Relaxed point defects in Nb12WO33 (C2)

Each is one defect in a periodic cell, named by the atoms that it adds and removes. Nearby atoms may have rearranged, and its site needn't be the most stable one. Unless it was free, the lattice is the bulk crystal's, which may come from another functional.

One O vacancy (Nb36O98W3, charge +2), loosely relaxed in r2SCAN:
137
Lattice="0 11.466 0 -11.2161 5.733 -0.0148 1.3762 5.733 14.8926" pbc="T T T"
W -0.158 1.006 0.012
O -3.442 1.906 0.131
O -3.558 5.718 0.077
O -3.43 9.531 0.122
O -9.766 9.494 0.223
O -9.905 5.678 0.33
O -9.724 13.418 0.252
Nb -3.433 3.787 0.678
Nb -3.444 7.623 0.67
Nb -3.5 11.433 0.664
O -5.263 11.452 1.195
O -5.205 3.816 1.263
O -5.215 7.653 1.263
O -0.429 1.985 1.442
O -0.243 5.779 1.416
O -0.351 9.545 1.427
O -7.174 5.717 1.463
O -7.23 9.527 1.52
O -7.213 13.367 1.522
Nb -7.022 7.628 2.055
Nb -7.05 11.439 2.081
Nb -7.004 15.256 2.055
O -2.584 3.86 2.292
O -2.587 7.624 2.284
O -2.628 11.477 2.282
O -9.001 7.597 2.449
O -8.968 11.474 2.541
O -8.97 15.349 2.477
O 0.086 3.856 3.401
Nb -10.573 7.688 3.428
O 0.087 7.684 3.402
Nb -10.595 11.514 3.419
O 0.062 11.505 3.375
Nb -10.573 15.339 3.401
O -6.495 7.607 3.765
O -6.43 11.425 3.755
O -6.466 15.259 3.76
O -1.533 5.765 4.008
O -1.539 9.588 4.004
O -1.532 13.405 4.017
Nb -2.034 7.681 4.245
Nb -2.044 11.499 4.224
Nb -2.025 3.855 4.262
O -3.773 7.665 4.798
O -3.769 11.475 4.816
O -3.765 15.283 4.809
O -9.957 7.68 5.144
O -9.978 15.328 5.138
O -9.987 11.499 5.162
O -5.634 9.511 5.445
O -5.634 13.317 5.443
O -5.606 5.682 5.454
Nb -5.595 7.517 5.665
Nb -5.568 11.336 5.716
Nb -5.59 15.151 5.666
O -1.2 3.862 6
O -1.206 7.668 5.987
O -1.245 11.494 6.004
O -7.471 15.301 6.337
O -7.47 7.637 6.352
O -7.462 11.475 6.359
Nb -9.17 11.494 7.004
Nb -9.166 15.319 7.02
O -9.69 9.584 7.133
O -9.697 13.408 7.125
O -9.704 17.229 7.119
Nb -9.159 19.134 7.051
O -4.903 7.635 7.44
O -4.898 15.202 7.443
O -4.864 11.399 7.489
O -0.095 5.764 7.729
O -0.114 9.583 7.729
O -0.113 13.409 7.727
Nb -0.631 3.855 7.837
Nb -0.639 7.671 7.813
Nb -0.66 11.494 7.806
O -2.32 7.624 8.55
O -2.315 15.334 8.563
O -2.277 11.471 8.681
O -8.631 11.504 8.888
O -8.614 15.304 8.874
O -8.614 19.157 8.89
Nb -4.192 7.524 9.204
Nb -4.188 15.16 9.21
Nb -4.192 11.345 9.288
O -4.213 17.155 9.427
O -4.072 9.516 9.495
O -4.068 13.33 9.484
O 0.303 11.511 9.646
O 0.183 7.669 9.699
O 0.195 15.339 9.715
O -6.035 7.743 10.036
O -6.071 11.486 10.016
O -6.04 15.224 10.032
Nb -7.802 11.506 10.584
Nb -7.766 15.286 10.595
Nb -7.753 19.192 10.616
O -8.229 17.234 10.836
O -8.278 9.609 10.907
O -8.283 13.394 10.91
O -3.433 7.583 11.162
O -3.443 15.304 11.165
Nb 0.917 11.52 11.346
Nb 0.726 7.694 11.439
O -3.661 11.441 11.372
O -9.917 11.51 11.515
O -9.878 15.315 11.452
Nb 0.732 15.342 11.468
O -9.879 19.163 11.463
O -0.839 11.45 12.148
O -0.906 7.725 12.323
O -0.912 15.224 12.321
O -7.096 11.467 12.612
O -7.22 15.311 12.568
O -7.224 19.104 12.576
Nb -2.842 7.633 12.847
Nb -2.554 11.45 12.806
Nb -2.842 15.276 12.847
O -2.774 9.579 13.391
O -2.771 13.325 13.385
O -9.559 17.243 13.409
O -2.653 17.186 13.366
O -9.618 13.438 13.468
O -9.611 21.055 13.469
O -4.635 15.298 13.703
O -4.632 19.065 13.696
Nb -6.422 15.266 14.212
Nb -6.418 19.06 14.221
Nb -6.812 11.426 14.399
O -0.147 9.618 14.586
O -0.148 13.298 14.586
O -0.198 17.23 14.551
O -6.301 9.587 14.686
O -6.329 13.295 14.686
W -9.838 16.244 14.85
O -6.454 17.174 14.755
W 1.325 14.278 14.891

One W vacancy (Nb36O99W2, charge -6), loosely relaxed in r2SCAN:
137
Lattice="0 11.466 0 -11.2161 5.733 -0.0148 1.3762 5.733 14.8926" pbc="T T T"
O -3.411 5.752 0.126
O -3.387 1.858 0.152
O -9.862 5.168 0.186
O -3.584 9.528 0.19
O -9.849 13.85 0.198
O -9.442 9.567 0.415
Nb -3.161 7.643 0.637
Nb -3.016 11.411 0.582
Nb -3.374 3.785 0.675
O -5.211 3.842 1.162
O -5.099 7.547 1.212
O -5.06 11.5 1.212
O -0.213 2.488 1.351
O -0.219 5.274 1.363
O -7.255 5.705 1.511
O -7.033 9.532 1.487
O -7.214 13.379 1.52
O -0.419 9.541 1.778
Nb -6.826 7.616 1.934
Nb -6.752 11.459 1.91
Nb -6.953 15.271 1.976
O -2.63 3.831 2.337
O -2.527 7.649 2.326
O -2.51 11.467 2.328
O -8.897 7.662 2.473
O -8.89 11.461 2.495
O -8.898 15.293 2.637
Nb -10.638 7.708 2.98
Nb -10.568 11.477 3.126
O 0.128 7.626 3.421
O 0.13 11.534 3.387
Nb -10.558 15.334 3.385
O 0.159 3.857 3.582
O -6.381 7.602 3.699
O -6.367 11.468 3.703
O -6.325 15.271 3.689
O -1.531 5.738 4
O -1.517 13.417 3.978
O -1.529 9.581 4.163
Nb -1.937 3.847 4.305
Nb -1.925 7.652 4.425
Nb -1.934 11.506 4.386
O -3.737 7.611 4.857
O -3.731 11.524 4.86
O -3.727 15.283 4.865
O -9.981 7.661 5.024
O -9.97 11.518 5.065
O -10.113 15.294 5.222
O -5.619 9.524 5.406
O -5.675 5.7 5.466
O -5.682 13.349 5.475
Nb -5.595 7.56 5.632
Nb -5.581 11.376 5.625
Nb -5.554 15.202 5.622
O -1.237 3.842 6.058
O -1.202 7.61 6.099
O -1.19 11.553 6.073
O -7.484 7.673 6.283
O -7.479 11.448 6.311
O -7.5 15.294 6.256
Nb -9.292 7.666 6.719
Nb -9.26 11.486 6.797
Nb -9.199 15.31 6.95
O -9.711 9.581 7.085
O -9.719 17.213 7.124
O -9.723 13.404 7.154
O -4.922 7.634 7.438
O -4.919 11.415 7.439
O -4.92 15.268 7.439
O -0.113 13.403 7.721
O -0.119 5.747 7.753
O -0.125 9.581 7.792
Nb -0.637 3.843 7.93
Nb -0.578 11.485 8.078
Nb -0.547 7.666 8.156
O -2.355 7.674 8.586
O -2.36 11.448 8.56
O -2.337 15.294 8.617
O -8.648 11.553 8.803
O -8.599 15.308 8.818
O -8.631 19.073 8.775
Nb -4.245 7.56 9.24
Nb -4.253 11.377 9.259
Nb -4.282 15.203 9.255
O -4.145 13.351 9.401
O -4.154 17.166 9.408
O -4.208 9.524 9.468
O 0.275 15.29 9.655
O 0.129 11.521 9.81
O 0.138 7.668 9.853
O -6.098 7.616 10.021
O -6.106 11.527 10.013
O -6.109 15.288 10.012
Nb -7.912 19.121 10.45
Nb -7.904 11.508 10.49
Nb -7.898 15.316 10.574
O -8.309 9.582 10.711
O -8.319 13.419 10.898
O -8.306 17.205 10.875
O -3.457 7.602 11.176
O -3.471 11.467 11.174
O -3.513 15.272 11.188
O -9.996 15.325 11.293
O -9.971 11.535 11.484
Nb 0.721 15.334 11.494
O -9.964 19.092 11.455
Nb 0.729 11.478 11.748
Nb 0.796 7.708 11.892
O -0.941 15.293 12.239
O -0.941 7.661 12.407
O -0.949 11.463 12.379
O -7.329 11.463 12.547
O -7.207 15.295 12.539
O -7.312 19.113 12.55
Nb -3.019 7.616 12.942
Nb -2.887 15.271 12.902
Nb -3.087 11.458 12.97
O -9.416 21.011 13.098
O -2.806 9.533 13.389
O -2.625 13.38 13.358
O -2.584 17.172 13.366
O -9.625 13.958 13.522
O -9.619 16.743 13.514
O -4.778 11.507 13.664
O -4.627 15.308 13.715
O -4.743 19.019 13.663
Nb -6.464 15.248 14.204
Nb -6.687 19.106 14.242
Nb -6.828 11.406 14.296
O -0.397 9.568 14.462
O -6.451 13.322 14.728
O 0.009 13.846 14.675
O 0.019 16.627 14.691
O -6.428 17.218 14.748
O -6.255 20.995 14.687
W 1.377 9.74 14.89
W 1.371 15.118 14.891

One W vacancy (Nb36O99W2, charge -5, atomic moments summing to 0.8 μB), loosely relaxed in r2SCAN:
137
Lattice="0 11.466 0 -11.2161 5.733 -0.0148 1.3762 5.733 14.8926" pbc="T T T"
O -3.388 1.863 0.148
O -3.412 5.748 0.131
O -9.86 5.165 0.186
O -3.558 9.534 0.19
O -9.846 13.843 0.201
O -9.438 9.556 0.406
Nb -3.161 7.634 0.644
Nb -3.028 11.426 0.592
Nb -3.386 3.792 0.685
O -5.224 3.839 1.153
O -5.094 7.568 1.206
O -5.056 11.491 1.209
O -0.204 2.487 1.345
O -0.21 5.273 1.361
O -7.247 5.709 1.507
O -7.032 9.536 1.487
O -7.212 13.38 1.514
O -0.42 9.547 1.771
Nb -6.827 7.619 1.94
Nb -6.756 11.462 1.918
Nb -6.96 15.273 1.989
O -2.631 3.826 2.339
O -2.522 7.642 2.327
O -2.503 11.479 2.325
O -8.897 7.654 2.464
O -8.886 11.461 2.49
O -8.902 15.295 2.631
Nb -10.631 7.703 2.998
Nb -10.56 11.478 3.14
O 0.128 7.627 3.415
O 0.129 11.532 3.385
Nb -10.561 15.33 3.392
O 0.161 3.854 3.572
O -6.384 7.606 3.698
O -6.365 11.471 3.7
O -6.327 15.272 3.691
O -1.525 5.737 3.997
O -1.512 13.417 3.977
O -1.528 9.581 4.158
Nb -1.94 3.847 4.312
Nb -1.926 7.652 4.428
Nb -1.934 11.506 4.394
O -3.737 7.613 4.854
O -3.731 11.521 4.855
O -3.726 15.284 4.866
O -9.976 7.662 5.019
O -9.97 11.515 5.064
O -10.113 15.294 5.221
O -5.622 9.525 5.404
O -5.671 5.701 5.459
O -5.678 13.35 5.469
Nb -5.592 7.56 5.635
Nb -5.58 11.376 5.631
Nb -5.555 15.202 5.627
O -1.226 3.838 6.055
O -1.201 7.61 6.101
O -1.188 11.552 6.078
O -7.483 7.669 6.282
O -7.478 11.452 6.307
O -7.5 15.294 6.259
Nb -9.288 7.665 6.722
Nb -9.256 11.485 6.8
Nb -9.198 15.31 6.951
O -9.708 9.58 7.083
O -9.719 17.212 7.122
O -9.726 13.403 7.152
O -4.923 7.633 7.439
O -4.917 11.415 7.44
O -4.92 15.267 7.439
O -0.111 13.402 7.724
O -0.118 5.747 7.755
O -0.128 9.58 7.793
Nb -0.638 3.843 7.928
Nb -0.58 11.485 8.077
Nb -0.553 7.665 8.15
O -2.357 7.666 8.587
O -2.359 11.451 8.567
O -2.337 15.296 8.615
O -8.65 11.554 8.8
O -8.608 15.306 8.821
O -8.631 19.073 8.772
Nb -4.25 7.558 9.237
Nb -4.281 15.202 9.249
Nb -4.252 11.376 9.255
O -4.148 13.35 9.408
O -4.161 17.166 9.416
O -4.204 9.523 9.472
O 0.276 15.29 9.656
O 0.132 11.517 9.814
O 0.133 7.671 9.855
O -6.099 7.619 10.026
O -6.106 11.524 10.016
O -6.11 15.286 10.011
Nb -7.913 19.12 10.445
Nb -7.903 11.508 10.483
Nb -7.895 15.316 10.567
O -8.309 9.582 10.715
O -8.326 13.417 10.902
O -8.31 17.203 10.877
O -3.454 7.6 11.178
O -3.473 11.468 11.179
O -3.509 15.271 11.186
O -9.998 15.322 11.301
O -9.972 11.533 11.484
Nb 0.723 15.329 11.487
O -9.964 19.093 11.459
Nb 0.724 11.478 11.74
Nb 0.788 7.703 11.868
O -0.936 15.295 12.246
O -0.943 7.66 12.413
O -0.952 11.463 12.387
O -7.334 11.477 12.549
O -7.206 15.293 12.538
O -7.319 19.106 12.55
Nb -3.017 7.617 12.937
Nb -2.879 15.271 12.889
Nb -3.082 11.46 12.964
O -9.416 21.016 13.103
O -2.811 9.534 13.389
O -2.629 13.379 13.363
O -2.592 17.176 13.371
O -9.643 13.956 13.528
O -9.62 16.741 13.513
O -4.781 11.497 13.672
O -4.614 15.305 13.723
O -4.752 19.037 13.667
Nb -6.452 15.256 14.193
Nb -6.692 19.096 14.236
Nb -6.819 11.424 14.287
O -0.402 9.569 14.468
O -6.448 13.329 14.728
O 0.008 13.836 14.673
O 0.019 16.628 14.688
O -6.429 17.213 14.745
O -6.279 21.002 14.684
W 1.374 9.75 14.889
W 1.368 15.102 14.889

One interstitial Nb atom (Nb37O99W3, charge +5), loosely relaxed in r2SCAN:
139
Lattice="0 11.466 0 -11.2161 5.733 -0.0148 1.3762 5.733 14.8926" pbc="T T T"
W 0.001 0.995 0.02
W -0.01 4.774 0.002
W -11.196 14.337 0.012
O -3.424 1.888 0.093
O -3.432 5.702 0.104
O -3.417 9.538 0.108
O -9.743 9.532 0.239
O -9.75 5.747 0.252
O -9.732 13.356 0.257
Nb -3.47 3.771 0.581
Nb -3.378 7.585 0.671
Nb -3.384 11.461 0.7
O -5.215 3.809 1.203
O -5.176 7.653 1.23
O -5.182 11.464 1.201
O -0.261 1.984 1.485
O -7.209 5.721 1.451
O -0.259 5.754 1.461
O -7.154 9.503 1.543
O -0.241 9.588 1.474
O -7.175 13.351 1.505
Nb -7.085 15.245 1.88
Nb -6.976 11.392 2.024
Nb -6.942 7.559 2.052
O -2.687 3.806 2.32
O -2.575 7.669 2.301
O -2.578 11.546 2.343
O -8.884 7.7 2.586
O -8.915 11.481 2.555
O -8.917 15.293 2.563
Nb -10.526 7.701 3.401
O 0.108 7.707 3.433
O 0.1 11.535 3.431
Nb -10.545 11.553 3.403
Nb -10.565 15.367 3.437
O 0.049 3.875 3.491
O -6.376 11.389 3.726
O -6.404 15.51 3.659
O -6.347 7.283 3.773
O -1.531 5.783 3.961
O -1.512 9.61 4.032
Nb -2 3.872 4.086
O -1.513 13.455 4.151
Nb -1.993 7.702 4.264
Nb -2.014 11.518 4.3
O -3.743 7.611 4.831
O -3.767 11.499 4.864
O -3.764 15.352 4.901
O -9.968 7.712 5.165
O -10.013 11.504 5.169
O -9.928 15.348 5.164
O -5.653 9.451 5.405
O -5.771 13.334 5.377
Nb -5.838 15.142 5.399
Nb -5.586 7.559 5.65
Nb -5.594 11.322 5.636
O -5.077 5.604 6.026
O -1.214 7.618 6.016
O -1.191 11.47 6.018
O -1.642 4.231 6.174
O -7.452 7.417 6.292
O -7.469 11.405 6.311
O -7.434 15.452 6.391
Nb -3.449 16.163 6.876
Nb -9.171 11.485 6.995
Nb -9.158 19.088 6.985
O -9.765 9.567 7.11
O -9.666 13.413 7.112
Nb -9.21 15.315 7.057
O -9.733 17.239 7.162
O -4.584 14.782 7.3
O -4.954 7.862 7.44
O -4.924 11.414 7.431
O -0.101 9.584 7.728
O -0.18 13.423 7.652
O -0.083 5.767 7.775
Nb -0.642 7.664 7.874
Nb -0.677 11.488 7.877
Nb -0.513 3.839 7.997
O -2.343 7.596 8.547
O -2.382 15.346 8.526
O -2.38 11.471 8.554
O -4.132 17.056 8.596
O -8.622 19.207 8.842
O -8.647 11.474 8.853
O -8.607 15.32 8.866
Nb -4.275 7.56 9.189
Nb -4.253 11.322 9.221
O -4.155 9.451 9.454
O -4.189 13.337 9.522
Nb -4.249 15.145 9.566
O 0.199 7.706 9.703
O 0.162 11.54 9.702
O 0.094 15.287 9.759
O -6.073 11.45 10.019
O -6.085 15.442 9.994
O -6.056 18.896 10.024
Nb -7.828 11.484 10.58
Nb -7.878 15.324 10.642
Nb -7.825 19.127 10.58
O -8.302 13.412 10.836
O -8.282 9.576 10.854
O -8.336 17.236 10.852
O -3.48 7.276 11.079
O -3.446 11.399 11.129
O -3.393 15.498 11.19
O -9.949 11.493 11.445
Nb 0.714 7.695 11.472
Nb 0.705 11.53 11.475
O -9.908 15.336 11.451
O -9.919 19.159 11.461
Nb 0.751 15.339 11.596
O -0.947 7.702 12.272
O -0.923 11.475 12.321
O -0.908 15.285 12.339
O -7.27 11.497 12.547
O -7.198 15.278 12.55
O -7.246 19.117 12.547
Nb -2.875 7.549 12.784
Nb -2.865 11.411 12.833
Nb -2.847 15.252 13.009
O -2.688 9.506 13.341
O -9.596 13.422 13.42
O -2.647 13.354 13.357
O -9.593 17.229 13.43
O -2.615 17.188 13.409
O -9.547 21.068 13.442
O -4.647 19.113 13.63
O -4.653 11.47 13.655
O -4.637 15.272 13.665
Nb -6.451 11.459 14.174
Nb -6.471 15.238 14.231
Nb -6.438 19.043 14.179
O -0.074 13.372 14.642
O -0.112 9.54 14.664
O -0.071 17.19 14.661
O -6.406 13.361 14.764
O -6.402 17.16 14.754
O -6.418 20.996 14.756

One interstitial W atom (Nb36O99W4, charge +6), loosely relaxed in r2SCAN:
139
Lattice="0 11.466 0 -11.2161 5.733 -0.0148 1.3762 5.733 14.8926" pbc="T T T"
W 0.002 0.999 0.024
W -0.011 4.774 0.005
W -11.189 14.328 0.019
O -3.414 1.885 0.094
O -3.437 5.696 0.105
O -3.413 9.533 0.12
O -9.747 5.752 0.243
O -9.743 9.528 0.228
O -9.723 13.349 0.257
Nb -3.495 3.766 0.567
Nb -3.372 7.57 0.688
Nb -3.38 11.471 0.714
O -5.225 3.799 1.201
O -5.173 7.655 1.237
O -5.18 11.464 1.203
O -7.214 5.724 1.433
O -0.259 1.988 1.493
O -0.252 5.753 1.467
O -7.154 9.49 1.533
O -0.232 9.584 1.477
O -7.173 13.337 1.51
Nb -7.127 15.225 1.833
Nb -6.977 11.363 2.022
Nb -6.94 7.54 2.055
O -2.722 3.811 2.339
O -2.571 7.65 2.312
O -2.578 11.572 2.356
O -8.881 7.712 2.589
O -8.912 11.482 2.565
O -8.925 15.288 2.565
Nb -10.526 7.713 3.398
O 0.098 7.711 3.443
O 0.096 11.547 3.442
Nb -10.547 11.559 3.404
Nb -10.579 15.377 3.443
O 0.024 3.882 3.507
O -6.412 15.582 3.616
O -6.368 11.334 3.724
O -6.342 7.255 3.782
O -1.544 5.785 3.978
O -1.52 9.621 4.024
Nb -2.026 3.884 4.064
O -1.508 13.473 4.188
Nb -1.988 7.712 4.284
Nb -2.017 11.535 4.313
O -3.754 7.634 4.82
O -3.779 11.527 4.876
O -3.781 15.24 4.953
O -9.953 7.732 5.161
O -10.022 11.505 5.173
O -9.919 15.354 5.159
O -5.873 13.341 5.305
Nb -5.873 15.152 5.318
O -5.672 9.467 5.446
Nb -5.576 7.618 5.635
Nb -5.604 11.373 5.636
O -4.937 5.561 6.047
O -1.212 7.651 6.024
O -1.197 11.455 6.024
O -1.799 4.368 6.228
O -7.435 7.383 6.296
O -7.472 11.388 6.326
O -7.414 15.512 6.374
W -3.546 16.036 6.908
Nb -9.181 11.482 6.996
Nb -9.197 15.319 7.049
Nb -9.148 19.084 6.97
O -9.795 9.569 7.116
O -9.657 13.419 7.103
O -9.729 17.246 7.163
O -4.606 14.673 7.297
O -4.947 7.802 7.438
O -4.92 11.493 7.426
O -0.189 13.43 7.634
O -0.079 9.594 7.733
O -0.105 5.768 7.776
Nb -0.636 7.679 7.887
Nb -0.673 11.499 7.884
Nb -0.511 3.846 8.031
O -2.431 15.223 8.481
O -4.023 17.016 8.481
O -2.331 7.641 8.578
O -2.388 11.487 8.553
O -8.573 15.317 8.848
O -8.617 19.23 8.832
O -8.671 11.475 8.855
Nb -4.258 7.613 9.192
Nb -4.255 11.363 9.218
O -4.2 9.464 9.435
O -4.196 13.341 9.636
Nb -4.203 15.15 9.644
O 0.227 7.702 9.695
O 0.16 11.545 9.702
O 0.05 15.286 9.774
O -6.08 11.449 9.994
O -6.051 15.501 9.98
O -6.043 18.858 10
Nb -7.832 11.482 10.571
Nb -7.852 15.328 10.624
Nb -7.815 19.123 10.558
O -8.286 13.42 10.825
O -8.331 17.237 10.836
O -8.274 9.575 10.853
O -3.484 7.236 11.067
O -3.437 11.344 11.12
O -3.347 15.564 11.22
O -9.949 11.492 11.443
O -9.889 15.34 11.438
O -9.912 19.161 11.449
Nb 0.725 7.705 11.472
Nb 0.715 11.53 11.475
Nb 0.768 15.339 11.628
O -0.949 7.723 12.25
O -0.917 11.468 12.319
O -0.892 15.277 12.356
O -7.271 11.508 12.535
O -7.181 15.279 12.535
O -7.239 19.106 12.533
Nb -2.868 7.526 12.773
Nb -2.856 11.39 12.824
Nb -2.829 15.235 13.066
O -2.644 13.339 13.348
O -2.687 9.494 13.35
O -9.605 13.423 13.417
O -9.598 17.228 13.43
O -2.597 17.19 13.42
O -9.534 21.063 13.448
O -4.65 11.466 13.64
O -4.641 19.112 13.619
O -4.63 15.268 13.657
Nb -6.446 11.469 14.158
Nb -6.476 15.235 14.223
Nb -6.433 19.027 14.16
O -0.116 9.542 14.685
O -0.072 13.37 14.65
O -6.396 17.152 14.75
O -0.064 17.184 14.675
O -6.42 20.991 14.744
O -6.402 13.361 14.754

O in place of one Nb atom (Nb35O100W3, charge +1), loosely relaxed in r2SCAN:
138
Lattice="0 11.466 0 -11.2161 5.733 -0.0148 1.3762 5.733 14.8926" pbc="T T T"
O -3.447 1.848 0.048
W -0.002 4.767 0.009
W -0.004 8.611 0.005
O -3.457 9.535 0.073
O -9.711 5.702 0.185
O -3.385 5.695 0.202
O -9.743 9.538 0.259
O -9.745 13.378 0.253
Nb -3.427 3.761 0.63
Nb -3.387 11.4 0.646
Nb -3.42 7.593 0.653
O -5.209 3.766 1.205
O -5.202 7.648 1.243
O -5.223 11.463 1.193
O -0.221 1.916 1.442
O -0.249 5.767 1.458
O -7.201 9.58 1.511
O -0.262 9.607 1.454
O -7.207 13.389 1.52
O -7.147 5.77 1.615
Nb -6.981 11.509 1.976
Nb -6.956 7.726 2.128
Nb -6.99 15.336 2.051
O -2.61 3.753 2.286
O -2.601 7.671 2.302
O -2.663 11.444 2.309
O -8.899 7.639 2.62
O -8.893 11.474 2.626
O -8.926 15.292 2.578
O 0.083 3.863 3.407
Nb -10.564 7.699 3.429
O 0.084 7.679 3.423
Nb -10.564 11.517 3.422
O 0.086 11.508 3.426
Nb -10.569 15.335 3.426
O -6.337 8.029 3.808
O -6.326 11.517 3.764
O -6.375 15.241 3.757
O -1.55 5.772 3.992
O -1.526 9.584 4.018
O -1.543 13.418 4.019
Nb -2.055 3.881 4.223
Nb -2.05 7.704 4.249
Nb -1.995 11.517 4.326
O -3.791 7.803 4.843
O -3.78 15.452 4.829
O -3.746 11.518 4.947
O -10.017 7.705 5.19
O -10.022 11.486 5.192
O -10.016 15.295 5.184
O -5.759 5.933 5.393
Nb -5.636 11.72 5.541
Nb -5.631 15.598 5.646
O -5.458 13.517 5.697
Nb -5.562 7.958 5.787
O -1.228 3.857 5.993
O -1.256 7.622 6.013
O -1.168 11.481 5.985
O -5.417 9.786 6.119
O -7.479 7.867 6.303
O -7.496 11.561 6.283
O -7.483 15.28 6.319
Nb -9.183 11.516 7.022
Nb -9.185 15.33 7.033
Nb -9.17 19.151 7.029
O -9.565 17.236 7.116
O -9.72 9.618 7.188
O -9.743 13.394 7.163
O -4.906 7.394 7.501
O -4.925 15.615 7.455
O -0.147 9.574 7.747
O -0.058 13.413 7.736
Nb -0.657 3.828 7.804
O -0.154 5.754 7.77
Nb -0.687 7.698 7.839
Nb -0.759 11.525 7.935
O -5.451 12.206 7.99
O -2.377 11.655 8.526
O -4.684 13.143 8.529
O -2.352 15.009 8.546
O -2.379 7.713 8.608
O -8.416 11.525 8.854
O -8.604 15.274 8.882
O -8.562 19.166 8.877
O -4.284 9.686 8.995
Nb -4.23 14.953 9.096
Nb -4.202 7.283 9.287
O -4.994 10.671 9.413
O -4.022 16.961 9.515
O 0.205 7.612 9.696
O 0.217 11.447 9.704
O 0.157 15.327 9.708
O -6.194 10.233 9.95
O -6.027 15.129 10.047
O -6.023 18.891 10.082
Nb -7.769 15.233 10.601
Nb -7.784 19.044 10.611
Nb -7.89 11.385 10.66
O -8.353 9.511 10.912
O -8.242 13.337 10.869
O -8.272 17.176 10.856
O -3.497 7.836 11.102
O -3.498 14.839 11.057
O -3.592 11.543 11.218
Nb 0.739 7.656 11.442
O -9.805 11.443 11.42
Nb 0.708 15.241 11.445
Nb 0.736 11.443 11.463
O -9.9 15.261 11.455
O -9.938 19.085 11.452
O -0.913 7.583 12.257
O -0.906 11.419 12.281
O -0.944 15.3 12.276
O -6.937 11.53 12.432
O -7.251 15.31 12.583
O -7.247 19.15 12.583
Nb -2.856 7.614 12.817
Nb -2.852 11.435 12.778
Nb -2.89 15.19 12.752
O -2.718 17.15 13.207
O -2.641 9.509 13.361
O -9.565 13.37 13.409
O -2.632 13.353 13.387
O -9.572 17.209 13.429
O -9.599 21.055 13.421
O -4.656 15.29 13.625
O -4.65 19.09 13.652
O -4.558 11.456 13.857
Nb -6.35 11.486 14.211
Nb -6.433 15.273 14.22
Nb -6.43 19.13 14.223
O -0.084 9.51 14.631
O -0.094 13.367 14.634
O -0.1 17.176 14.62
O -6.401 13.382 14.79
O -6.405 17.207 14.803
O -6.394 21.043 14.778
W -9.823 12.394 14.867

O in place of one Nb atom (Nb35O100W3, charge +3, atomic moments summing to 1.7 μB), loosely relaxed in r2SCAN:
138
Lattice="0 11.466 0 -11.2161 5.733 -0.0148 1.3762 5.733 14.8926" pbc="T T T"
W -0.002 4.746 0.016
W -0.01 8.599 0.002
O -3.462 1.857 0.059
O -3.467 9.538 0.06
O -9.73 5.681 0.221
O -3.394 5.696 0.212
O -9.76 13.346 0.233
O -9.749 9.499 0.253
Nb -3.435 7.589 0.644
Nb -3.425 3.782 0.661
Nb -3.383 11.406 0.659
O -5.211 3.754 1.245
O -5.214 7.646 1.221
O -5.237 11.444 1.18
O -0.242 1.902 1.448
O -0.245 5.742 1.47
O -7.221 9.502 1.502
O -0.261 9.57 1.474
O -7.233 13.34 1.497
O -7.12 5.668 1.697
Nb -7.03 11.401 1.843
Nb -6.966 7.593 2.116
Nb -6.957 15.187 2.133
O -2.627 3.777 2.326
O -2.616 7.673 2.304
O -2.678 11.426 2.324
O -8.921 7.621 2.597
O -8.908 11.448 2.633
O -8.907 15.279 2.633
O 0.059 3.841 3.434
O 0.059 7.65 3.446
Nb -10.575 7.678 3.404
Nb -10.572 11.488 3.426
Nb -10.576 15.308 3.42
O 0.063 11.479 3.451
O -6.36 11.466 3.685
O -6.357 7.869 3.802
O -6.318 14.867 3.833
O -1.597 5.734 4.025
O -1.533 13.393 4.016
O -1.565 9.563 4.054
Nb -2.063 7.663 4.225
Nb -2.064 3.821 4.264
Nb -1.996 11.496 4.344
O -3.806 7.696 4.854
O -3.796 11.663 4.913
O -3.813 15.143 4.907
O -10.019 7.686 5.18
O -10.012 11.46 5.204
O -10.021 15.25 5.189
O -5.798 5.761 5.349
Nb -5.681 11.429 5.393
Nb -5.61 15.444 5.712
Nb -5.576 7.698 5.776
O -5.462 9.685 5.919
O -1.24 3.852 6.017
O -1.267 7.602 6.028
O -1.217 11.469 6.012
O -7.473 11.611 6.248
O -7.467 7.83 6.326
O -7.449 15.064 6.296
O -5.388 13.204 6.48
Nb -9.169 11.505 7.009
Nb -9.171 15.309 7
Nb -9.198 19.149 6.994
O -9.515 17.21 7.066
O -9.719 9.61 7.198
O -9.745 13.362 7.2
O -4.207 12.917 7.381
O -4.899 7.398 7.488
O -4.91 15.682 7.486
O -0.065 9.565 7.714
O -0.101 13.406 7.727
Nb -0.666 3.836 7.842
O -0.147 5.757 7.794
Nb -0.666 7.707 7.812
Nb -0.72 11.489 7.966
O -2.404 7.997 8.56
O -2.331 11.472 8.581
O -4.459 13.259 8.568
O -2.4 15.236 8.569
O -4.52 9.891 8.783
O -8.322 11.448 8.824
O -5.602 10.641 8.915
O -8.572 15.268 8.852
O -8.625 19.104 8.865
Nb -4.175 7.837 9.32
Nb -4.194 15.574 9.289
O -4.071 17.374 9.63
O 0.126 7.633 9.713
O 0.284 11.451 9.699
O 0.129 15.285 9.721
O -6.052 7.873 9.986
O -6 15.204 10.019
O -5.96 10.793 10.23
Nb -7.781 15.286 10.578
Nb -7.813 19.124 10.57
Nb -7.937 11.444 10.668
O -8.272 13.357 10.829
O -8.19 17.192 10.849
O -8.382 9.528 10.876
O -3.49 8.048 11.127
O -3.546 11.514 11.148
O -3.494 14.993 11.076
Nb 0.707 7.678 11.447
O -9.872 11.46 11.396
O -9.873 15.275 11.44
Nb 0.744 11.455 11.484
Nb 0.695 15.247 11.464
O -9.919 19.089 11.47
O -0.938 7.599 12.275
O -0.904 11.408 12.269
O -0.949 15.284 12.298
O -7.058 11.446 12.489
O -7.24 15.197 12.558
O -7.237 19.128 12.551
Nb -2.873 11.447 12.736
Nb -2.886 15.226 12.821
Nb -2.862 7.657 12.875
O -2.714 17.169 13.226
O -2.646 9.525 13.399
O -9.579 13.346 13.402
O -2.649 13.35 13.374
O -9.565 17.183 13.432
O -9.603 21.057 13.424
O -4.662 19.05 13.642
O -4.667 15.268 13.651
O -4.593 11.417 13.789
Nb -6.373 11.396 14.217
Nb -6.458 15.167 14.205
Nb -6.46 19.099 14.198
O -0.1 13.361 14.631
O -0.108 17.158 14.637
O -0.093 9.501 14.651
O -6.405 13.301 14.804
O -6.432 17.15 14.776
O -6.404 20.984 14.809
W -9.829 12.379 14.87
